Relaxed structures from a DFT study of MoCl5 adsorbed on dried amorphous SiO2, with strained, exposed Si and 1.4 free OH per nm²

They can include metastable forms and reference structures, such as a clean host or a free molecule. Learned potentials proposed many of the starting structures, and made any amorphous part.

A slab (Cl5H8MoO58Si29, net moment 1 μB), relaxed in r2SCAN+rVV10 with the first 34 atoms held:
101
Lattice="12.0481 0 0 -0.1842 12.0409 0 0 0 31" pbc="T T F"
H 6.495 8.504 5
H 1.397 2.37 5.221
H 5.891 4.253 5.189
H 11.44 11.547 5.236
O 0.269 11.591 5.618
O 0.771 2.226 5.933
O 8.161 3.645 6.092
H 10.633 4.226 6.212
Si 6.606 3.958 6.436
Si 6.571 8.685 6.449
Si 0.771 0.764 6.654
O 7.192 10.182 6.744
H 2.94 4.14 6.884
Si 9.444 3.98 7.027
O 5.941 2.668 7.147
O 7.549 7.546 7.092
O 5.076 8.57 7.086
O 2.237 0.405 7.21
O 6.488 5.182 7.481
O 9.145 0.083 7.704
O 11.695 0.874 7.784
O 9.067 5.368 7.81
O 3.884 10.753 7.875
O 9.703 2.679 7.951
Si 7.654 6.183 7.968
Si 7.948 10.878 8
Si 3.326 0.06 8.346
Si 10.2 1.178 8.301
Si 4.285 9.267 8.312
O 8.806 9.659 8.647
O 2.967 8.441 8.835
O 6.863 11.426 9.101
O 5.329 9.28 9.562
O 2.308 11.819 9.685
Si 2.949 4.276 8.356
O 3.019 5.873 8.5
O 4.483 1.144 8.648
Si 5.338 2.512 8.642
O 4.314 3.697 9.002
O 1.716 3.618 9.212
O 7.371 6.431 9.538
Si 2.87 7.029 9.588
O 6.562 2.653 9.691
O 10.384 1.062 9.881
O 1.429 6.8 10.297
Si 9.169 9.537 10.253
O 4.144 7.069 10.608
O 9.098 3.216 10.653
O 9.05 8.005 10.747
O 10.594 10.146 10.695
Si 7.07 11.583 10.683
Si 1.33 3.286 10.769
Si 7.631 2.537 10.887
O 11.769 3.101 10.903
Si 5.051 8.393 10.935
O 7.995 0.947 10.995
Si 10.392 2.254 10.974
Si 7.761 7.049 10.971
O 8.038 10.357 11.061
Si 2.042 0.272 11.174
O 2.082 1.915 11.239
O 6.473 7.885 11.529
O 0.332 11.886 11.528
O 5.77 11.68 11.633
O 1.757 4.597 11.676
Si 1.231 6.152 11.772
O 4.228 9.29 11.981
Si 11.356 10.724 12.019
O 8.142 5.926 12.068
O 7.065 3.026 12.295
O 2.85 11.606 12.253
O 10.176 1.517 12.376
O 11.77 6.129 12.372
O 0.236 9.5 12.551
O 1.983 7.271 12.71
Si 3.606 10.375 13.01
O 10.257 11.259 13.142
Si 9.279 0.425 13.251
O 7.706 11.515 13.34
Si 6.092 11.92 13.254
Cl 4.834 5.159 13.396
Si 1.233 8.557 13.423
Si 8.457 5.614 13.625
O 6.221 1.369 13.841
Si 7.44 2.606 13.87
O 2.467 9.546 13.886
O 4.871 10.991 13.873
Si 11.452 6.393 13.966
O 8.325 4.097 14.079
O 9.827 6.361 14.072
O 8.716 1.61 14.274
H 7.193 7.387 14.347
O 0.166 7.78 14.419
O 7.262 6.435 14.501
H 11.634 4.392 14.947
O 0.038 5.238 14.907
Cl 4.821 7.902 15.383
Mo 5.415 5.719 15.496
Cl 6.206 3.314 15.677
Cl 3.505 5.1 16.482
Cl 6.68 5.963 17.354

A slab (Cl5H8MoO58Si29, net moment 1 μB), relaxed in r2SCAN+rVV10 with the first 34 atoms held:
101
Lattice="12.0481 0 0 -0.1842 12.0409 0 0 0 31" pbc="T T F"
H 6.495 8.504 5
H 1.397 2.37 5.221
H 5.891 4.253 5.189
H 11.44 11.547 5.236
O 0.269 11.591 5.618
O 0.771 2.226 5.933
O 8.161 3.645 6.092
H 10.633 4.226 6.212
Si 6.606 3.958 6.436
Si 6.571 8.685 6.449
Si 0.771 0.764 6.654
O 7.192 10.182 6.744
H 2.94 4.14 6.884
Si 9.444 3.98 7.027
O 5.941 2.668 7.147
O 7.549 7.546 7.092
O 5.076 8.57 7.086
O 2.237 0.405 7.21
O 6.488 5.182 7.481
O 9.145 0.083 7.704
O 11.695 0.874 7.784
O 9.067 5.368 7.81
O 3.884 10.753 7.875
O 9.703 2.679 7.951
Si 7.654 6.183 7.968
Si 7.948 10.878 8
Si 3.326 0.06 8.346
Si 10.2 1.178 8.301
Si 4.285 9.267 8.312
O 8.806 9.659 8.647
O 2.967 8.441 8.835
O 6.863 11.426 9.101
O 5.329 9.28 9.562
O 2.308 11.819 9.685
Si 2.973 4.292 8.356
O 3.06 5.885 8.521
Si 5.341 2.507 8.636
O 4.485 1.143 8.651
O 4.332 3.698 9.004
O 1.74 3.64 9.209
O 7.398 6.401 9.557
Si 2.864 7.04 9.604
O 6.591 2.651 9.653
O 10.462 1.076 9.869
O 1.414 6.798 10.29
Si 9.12 9.529 10.271
O 9.168 3.242 10.561
O 4.107 7.118 10.655
O 10.537 10.165 10.712
Si 7.073 11.618 10.681
Si 7.728 2.516 10.771
Si 1.37 3.319 10.769
O 9.023 7.997 10.782
O 8.11 0.938 10.861
Si 10.455 2.289 10.931
O 11.809 3.153 10.895
Si 7.74 7.024 11.009
Si 5.047 8.423 10.957
O 7.966 10.338 11.079
Si 2.035 0.291 11.164
O 2.093 1.93 11.229
O 6.46 7.884 11.523
O 0.32 11.904 11.502
O 5.794 11.905 11.639
O 1.793 4.622 11.682
Si 1.227 6.164 11.776
O 4.297 9.386 12.003
Si 11.346 10.745 12.004
O 7.213 2.965 12.209
O 8.07 5.927 12.166
O 10.211 1.572 12.34
O 2.833 11.641 12.252
O 11.764 6.106 12.373
O 0.219 9.527 12.544
O 1.958 7.306 12.699
Si 3.609 10.436 13.026
O 10.263 11.302 13.138
Si 9.334 0.488 13.229
Si 6.265 0.054 13.274
O 7.699 11.679 13.307
Si 1.211 8.582 13.421
Cl 4.774 5.6 13.47
Si 8.336 5.635 13.745
Si 7.544 2.611 13.767
O 2.453 9.583 13.864
O 4.849 11.172 13.859
O 6.268 1.543 13.981
Si 11.443 6.362 13.968
O 9.822 6.188 14.111
O 7.98 4.128 14.247
O 8.824 1.698 14.257
O 0.111 7.792 14.385
H 7.306 7.475 14.634
O 7.292 6.509 14.691
O 0.115 5.266 14.915
H 11.763 4.401 15.02
Cl 5.111 8.398 15.273
Mo 5.197 6.094 15.648
Cl 5.462 3.823 16.1
Cl 3.099 6.06 16.406
Cl 6.422 6.511 17.517

A slab (Cl5H8MoO58Si29, net moment 1 μB), relaxed in r2SCAN+rVV10 with the first 34 atoms held:
101
Lattice="12.0481 0 0 -0.1842 12.0409 0 0 0 31" pbc="T T F"
H 6.495 8.504 5
H 1.397 2.37 5.221
H 5.891 4.253 5.189
H 11.44 11.547 5.236
O 0.269 11.591 5.618
O 0.771 2.226 5.933
O 8.161 3.645 6.092
H 10.633 4.226 6.212
Si 6.606 3.958 6.436
Si 6.571 8.685 6.449
Si 0.771 0.764 6.654
O 7.192 10.182 6.744
H 2.94 4.14 6.884
Si 9.444 3.98 7.027
O 5.941 2.668 7.147
O 7.549 7.546 7.092
O 5.076 8.57 7.086
O 2.237 0.405 7.21
O 6.488 5.182 7.481
O 9.145 0.083 7.704
O 11.695 0.874 7.784
O 9.067 5.368 7.81
O 3.884 10.753 7.875
O 9.703 2.679 7.951
Si 7.654 6.183 7.968
Si 7.948 10.878 8
Si 3.326 0.06 8.346
Si 10.2 1.178 8.301
Si 4.285 9.267 8.312
O 8.806 9.659 8.647
O 2.967 8.441 8.835
O 6.863 11.426 9.101
O 5.329 9.28 9.562
O 2.308 11.819 9.685
Si 2.973 4.297 8.356
O 3.065 5.889 8.529
Si 5.34 2.509 8.636
O 4.486 1.142 8.651
O 4.33 3.699 9.002
O 1.74 3.646 9.207
O 7.374 6.42 9.544
Si 2.859 7.044 9.611
O 6.587 2.664 9.655
O 10.475 1.085 9.868
O 1.409 6.801 10.294
Si 9.109 9.539 10.277
O 9.173 3.253 10.54
O 4.098 7.128 10.671
O 10.52 10.18 10.728
Si 7.07 11.631 10.682
O 8.122 0.943 10.827
Si 7.739 2.519 10.756
Si 1.374 3.328 10.77
O 9.01 8.003 10.781
Si 10.46 2.303 10.922
O 11.814 3.167 10.892
Si 7.737 7.019 10.993
Si 5.044 8.429 10.961
O 7.944 10.336 11.083
Si 2.036 0.297 11.164
O 2.097 1.937 11.224
O 0.32 11.914 11.5
O 6.445 7.853 11.554
O 5.8 11.941 11.648
O 1.798 4.63 11.682
Si 1.222 6.168 11.784
O 4.318 9.402 12.012
Si 11.343 10.762 12.012
O 8.066 5.876 12.099
O 7.241 2.959 12.204
O 10.204 1.6 12.334
O 2.84 11.651 12.251
O 11.763 6.101 12.385
O 0.218 9.544 12.543
O 1.954 7.317 12.699
Si 3.616 10.45 13.033
Si 9.347 0.522 13.243
O 10.273 11.335 13.151
Si 6.27 0.085 13.286
O 7.708 11.731 13.299
Si 1.203 8.59 13.42
Si 8.3 5.659 13.699
Si 7.555 2.635 13.767
H 6.655 7.198 13.773
O 2.453 9.593 13.858
O 4.859 11.189 13.865
O 6.273 1.579 14.004
Si 11.413 6.369 13.975
O 9.789 6.171 14.077
O 8.842 1.742 14.269
O 7.894 4.173 14.262
O 7.207 6.702 14.397
O 0.093 7.801 14.372
O 0.061 5.28 14.945
H 11.631 4.475 15.152
Cl 4.687 7.918 15.233
Cl 7.641 9.226 15.873
Cl 5.621 5.186 16.519
Mo 6.545 7.297 16.488
Cl 8.527 6.289 17.095
Cl 5.88 8.042 18.461

A slab (Cl5H8MoO58Si29, net moment 1 μB), relaxed in r2SCAN+rVV10 with the first 34 atoms held:
101
Lattice="12.0481 0 0 -0.1842 12.0409 0 0 0 31" pbc="T T F"
H 6.495 8.504 5
H 1.397 2.37 5.221
H 5.891 4.253 5.189
H 11.44 11.547 5.236
O 0.269 11.591 5.618
O 0.771 2.226 5.933
O 8.161 3.645 6.092
H 10.633 4.226 6.212
Si 6.606 3.958 6.436
Si 6.571 8.685 6.449
Si 0.771 0.764 6.654
O 7.192 10.182 6.744
H 2.94 4.14 6.884
Si 9.444 3.98 7.027
O 5.941 2.668 7.147
O 7.549 7.546 7.092
O 5.076 8.57 7.086
O 2.237 0.405 7.21
O 6.488 5.182 7.481
O 9.145 0.083 7.704
O 11.695 0.874 7.784
O 9.067 5.368 7.81
O 3.884 10.753 7.875
O 9.703 2.679 7.951
Si 7.654 6.183 7.968
Si 7.948 10.878 8
Si 3.326 0.06 8.346
Si 10.2 1.178 8.301
Si 4.285 9.267 8.312
O 8.806 9.659 8.647
O 2.967 8.441 8.835
O 6.863 11.426 9.101
O 5.329 9.28 9.562
O 2.308 11.819 9.685
Si 3.093 4.316 8.326
O 3.162 5.906 8.491
Si 5.366 2.487 8.625
O 4.469 1.152 8.663
O 4.436 3.731 9.014
O 1.877 3.612 9.12
O 6.681 2.541 9.541
O 7.347 6.395 9.547
Si 2.865 7.032 9.582
O 10.441 1.156 9.892
O 1.385 6.746 10.179
Si 9.081 9.455 10.264
O 11.795 3.396 10.437
O 9.116 3.265 10.649
Si 1.357 3.36 10.629
O 10.523 10.061 10.617
Si 7.717 2.444 10.741
O 4.059 7.129 10.683
Si 7.112 11.579 10.716
Si 10.538 2.481 10.818
O 8.963 7.935 10.789
O 8.146 0.892 10.902
Si 7.671 6.965 11.03
Si 5.004 8.432 10.969
Si 1.934 0.3 11.101
O 7.984 10.298 11.125
O 1.928 1.935 11.185
O 0.239 11.85 11.287
O 6.406 7.866 11.538
O 1.771 4.606 11.606
Si 1.146 6.124 11.665
O 5.911 11.752 11.82
Si 11.312 10.712 11.863
O 4.213 9.402 12.003
O 6.958 2.856 12.08
O 7.976 5.811 12.126
O 11.671 6.032 12.217
O 2.629 11.596 12.229
O 10.8 2.054 12.349
O 0.11 9.507 12.516
O 1.84 7.271 12.6
O 10.297 11.494 12.892
Si 3.362 10.371 12.997
Si 10.262 0.976 13.413
Si 1.046 8.485 13.364
Si 5.791 11.937 13.449
Si 7.472 2.421 13.553
O 8.719 1.371 13.704
Si 8.24 5.45 13.713
Si 11.364 6.184 13.835
O 2.286 9.468 13.847
O 4.438 11.192 13.924
O 6.219 1.418 13.992
O 9.783 5.889 14.025
O 7.963 3.863 14.12
O 7.009 11.037 14.15
O -0.04 7.648 14.278
O 0.17 5.109 14.693
O 7.204 6.223 14.667
Cl 8.965 8.904 14.732
H 11.899 4.205 14.756
H 7.398 7.145 14.871
Cl 11.368 1.266 15.093
Mo 7.479 10.383 15.766
Cl 6.321 8.656 16.612
Cl 6.079 11.837 16.882
Cl 9.198 11.15 16.986
